Relaxed surfaces of ScZrRuRhTe2 (R3m)

Miller indices refer to the conventional cell with roughly a = 4.4 Å, c = 21.8 Å. A slab's termination, or an adsorbate's site, needn't be the most stable one. Unless it was free, the lattice is the bulk crystal's, which may come from another functional.

A (11-20) slab (4 Rh, 4 Ru, 4 Sc, 8 Te and 4 Zr atoms), relaxed in RPBE:
24
Lattice="7.7803 0 0 2.5934 7.3528 0 0 0 21.738" pbc="T T F"
Te 7.866 5.572 7.291
Te 2.668 1.869 7.351
Sc 0.033 0.061 7.642
Ru 7.704 2.762 7.722
Zr 5.242 3.657 7.659
Rh 5.187 6.362 7.703
Ru 3.928 2.796 9.74
Zr 9.018 3.643 9.694
Sc 6.459 7.314 9.674
Te 6.44 1.77 9.815
Te 3.823 5.486 9.772
Rh 9.063 6.403 9.756
Te 2.55 1.77 11.923
Ru 7.818 2.796 11.998
Zr 5.127 3.643 12.044
Te 7.713 5.486 11.966
Rh 5.173 6.403 11.981
Sc 10.349 7.314 12.064
Ru 3.814 2.762 14.016
Rh 9.077 6.362 14.035
Sc 3.923 0.061 14.096
Zr 1.352 3.657 14.079
Te 6.558 1.869 14.387
Te 3.976 5.572 14.447

A (11-20) slab with C added as an adsorbate (1 C, 4 Rh, 4 Ru, 4 Sc, 8 Te and 4 Zr atoms), relaxed in RPBE with the first 12 atoms held:
25
Lattice="7.7803 0 0 2.5934 7.3528 0 0 0 21.738" pbc="T T F"
Te 7.866 5.572 6.041
Te 2.668 1.869 6.101
Sc 0.033 0.061 6.392
Zr 5.242 3.657 6.409
Ru 7.704 2.762 6.472
Rh 5.187 6.362 6.453
Zr 9.018 3.643 8.444
Sc 6.459 7.314 8.424
Ru 3.928 2.796 8.49
Te 3.823 5.486 8.522
Rh 9.063 6.403 8.506
Te 6.44 1.77 8.565
Te 2.567 1.786 10.7
Zr 5.155 3.654 10.735
Te 7.695 5.484 10.708
Rh 5.139 6.386 10.72
Ru 7.792 2.792 10.761
Sc 10.328 7.301 10.818
Rh 9.01 6.295 12.811
Zr 8.921 3.619 12.921
Te 6.407 1.85 13.049
Ru 3.628 2.618 13.043
Sc 6.365 7.165 13.046
Te 3.88 5.418 13.097
C 3.08 1.473 14.267

A (11-20) slab with C added as an adsorbate (1 C, 4 Rh, 4 Ru, 4 Sc, 8 Te and 4 Zr atoms), relaxed in RPBE with the first 12 atoms held:
25
Lattice="7.7803 0 0 2.5934 7.3528 0 0 0 21.738" pbc="T T F"
Te 7.866 5.572 6.041
Te 2.668 1.869 6.101
Sc 0.033 0.061 6.392
Zr 5.242 3.657 6.409
Ru 7.704 2.762 6.472
Rh 5.187 6.362 6.453
Zr 9.018 3.643 8.444
Sc 6.459 7.314 8.424
Ru 3.928 2.796 8.49
Te 3.823 5.486 8.522
Rh 9.063 6.403 8.506
Te 6.44 1.77 8.565
Te 2.564 1.802 10.7
Ru 7.778 2.765 10.735
Zr 5.153 3.658 10.735
Te 7.709 5.471 10.714
Rh 5.166 6.401 10.733
Sc 10.334 7.299 10.818
Rh 8.994 6.343 12.816
Te 6.41 1.833 13.046
Ru 3.688 2.592 13.041
Zr 8.884 3.617 12.992
Sc 6.411 7.259 12.952
Te 3.926 5.438 13.087
C 2.394 2.396 14.246

A (11-20) slab with C added as an adsorbate (1 C, 4 Rh, 4 Ru, 4 Sc, 8 Te and 4 Zr atoms), relaxed in RPBE with the first 12 atoms held:
25
Lattice="7.7803 0 0 2.5934 7.3528 0 0 0 21.738" pbc="T T F"
Te 7.866 5.572 6.041
Te 2.668 1.869 6.101
Sc 0.033 0.061 6.392
Zr 5.242 3.657 6.409
Ru 7.704 2.762 6.472
Rh 5.187 6.362 6.453
Zr 9.018 3.643 8.444
Sc 6.459 7.314 8.424
Ru 3.928 2.796 8.49
Te 3.823 5.486 8.522
Rh 9.063 6.403 8.506
Te 6.44 1.77 8.565
Te 2.51 1.745 10.528
Rh 5.163 6.347 10.749
Ru 7.746 2.776 10.762
Te 7.736 5.486 10.795
Sc 10.316 7.282 10.771
Zr 5.125 3.633 10.974
Zr 1.648 3.514 12.741
Sc 3.868 0.382 12.799
Rh 9.185 6.413 12.803
Te 6.791 1.869 13.179
Te 4.066 5.765 13.227
Ru 4.506 3.176 13.656
C 3.03 2.176 13.827

A (11-20) slab with C added as an adsorbate (1 C, 4 Rh, 4 Ru, 4 Sc, 8 Te and 4 Zr atoms), relaxed in RPBE with the first 12 atoms held:
25
Lattice="7.7803 0 0 2.5934 7.3528 0 0 0 21.738" pbc="T T F"
Te 7.866 5.572 6.041
Te 2.668 1.869 6.101
Sc 0.033 0.061 6.392
Zr 5.242 3.657 6.409
Ru 7.704 2.762 6.472
Rh 5.187 6.362 6.453
Zr 9.018 3.643 8.444
Sc 6.459 7.314 8.424
Ru 3.928 2.796 8.49
Te 3.823 5.486 8.522
Rh 9.063 6.403 8.506
Te 6.44 1.77 8.565
Te 2.549 1.849 10.721
Ru 7.773 2.741 10.716
Zr 5.163 3.676 10.738
Te 7.732 5.462 10.711
Rh 5.183 6.438 10.76
Sc 10.343 7.287 10.854
Sc 3.97 0.204 12.845
Ru 3.796 2.975 12.843
Rh 8.982 6.311 12.831
Zr 8.755 3.537 12.98
Te 6.385 1.763 13.07
Te 4.568 5.541 13.286
C 2.692 4.595 13.483

A (11-20) slab with C added as an adsorbate (1 C, 4 Rh, 4 Ru, 4 Sc, 8 Te and 4 Zr atoms), relaxed in RPBE with the first 12 atoms held:
25
Lattice="7.7803 0 0 2.5934 7.3528 0 0 0 21.738" pbc="T T F"
Te 7.866 5.572 6.041
Te 2.668 1.869 6.101
Sc 0.033 0.061 6.392
Zr 5.242 3.657 6.409
Ru 7.704 2.762 6.472
Rh 5.187 6.362 6.453
Zr 9.018 3.643 8.444
Sc 6.459 7.314 8.424
Ru 3.928 2.796 8.49
Te 3.823 5.486 8.522
Rh 9.063 6.403 8.506
Te 6.44 1.77 8.565
Ru 7.798 2.806 10.741
Te 7.737 5.496 10.669
Rh 5.183 6.389 10.749
Sc 2.603 7.339 10.735
Te 2.567 1.785 10.769
Zr 5.11 3.635 10.835
Ru 3.852 2.775 12.845
Rh 9.048 6.429 12.834
Te 6.45 1.776 13.024
Zr 8.838 3.644 13.017
Te 3.837 5.505 13.11
Sc 6.423 7.097 13.09
C 7.715 5.336 13.751
